Relaxed crystal structures

SiO2 (I-42d), relaxed in r2SCAN+rVV10:
{"group": "I-42d", "cell": {"a": 4.866, "c": 7.295}, "sites": [["Si", "4a", 0, 0, 0], ["O", "8d", 0.111, 0.25, 0.125]]}

SnTe5 (P-3m1), relaxed in r2SCAN+rVV10:
{"group": "P-3m1", "cell": {"a": 4.166, "c": 12.952}, "sites": [["Sn", "1a", 0, 0, 0], ["Te", "2d", "1/3", "2/3", 0.1349], ["Te", "2d", "2/3", "1/3", 0.3564], ["Te", "1b", 0, 0, 0.5]]}

SiSe (Pmna), relaxed in r2SCAN+rVV10:
{"group": "Pmna", "cell": {"a": 6.953, "b": 7.725, "c": 3.952}, "sites": [["Si", "4g", 0.25, 0.0834, 0.25], ["Se", "4h", 0, 0.2734, 0.166]]}
